Orthorhombic Cu3TiS2Te2 from first principles

This crystal was derived from Cu3VS2Te2 (Cmm2; itself a constructed crystal) by replacing V by Ti.

VASP relaxed the cell in r2SCAN, with PBE PAW potentials (S, Ti_sv, Cu, Te), a 500 eV cutoff, Gaussian smearing of 0.1 eV. A copy was also relaxed with PBEsol (VASP) and the machine-learned potential PET-OMAD-S.

Computing times, on virtual CPUs of a shared AMD EPYC server
Method | k-points | One run
r2SCAN (VASP) | 7×7×7 | 4.3 min on 8 CPUs
PBEsol (VASP) | 7×7×7 | 3.7 min on 2 CPUs
MS-PBEl (VASP) | 7×7×7 | 8.2 min on 4 CPUs
HSE06 (VASP) | 6×6×6 | 29 min on 16 CPUs
PET-OMAD-S | n/a | under 1 s on 1 CPU
One run is the wall time to compute the 8-atom cell from scratch, at fixed geometry with those k-points, plus any analysis of its bands, orbitals and charges, which differs between methods. HSE06 (VASP) takes its exact exchange from every second k-point along each axis.

The formation energy's elemental references include the S8 molecule. The thermal expansion is from quasi-harmonic theory to first order, for the perfect crystal. Against 85 measured crystals, PBEsol's mean coefficient was typically 8% off in insulators and 12% in metals, mostly too low, and one time in ten a quarter off or more. The phonons were computed in supercells, with k-meshes of their own and a smearing of 0.3 eV. The heat capacity is that of harmonic phonons and any free electrons at the static lattice, with the work of expansion. Against 97 measured crystals, PBEsol's heat capacity was typically 1.5% off, and one time in ten 5% or more.

The crystal is orthorhombic, Cmm2 (No. 35), with a = 7.824 Å, b = 8.101 Å, c = 5.742 Å. Its sites are S 4d (0.231, 0, 0.251); Ti 2a (0, 0, 0.489); Cu 2a (0, 0, 0.999), 4c (1/4, 1/4, 0.451); Te 4e (0, 0.266, 0.752).

Property | Method and value
Formation energy (eV/atom) | r2SCAN gives −0.593, PBEsol gives −0.492, PET-OMAD-S gives −0.492
Volume per atom (Å³) | r2SCAN gives 22.75, PBEsol gives 21.60, PET-OMAD-S gives 21.82
Mean linear thermal expansion coefficient at 300 K (10⁻⁶/K) | PBEsol gives 9.7
Heat capacity at constant pressure at 300 K (J/(K·mol of atoms)) | PBEsol gives 23.5

It has no band gap in r2SCAN, and the states at the Fermi level are mainly Cu d and Te p. It has none in HSE06 either.

At 0 K, PBEsol finds no imaginary vibration at the zone centre.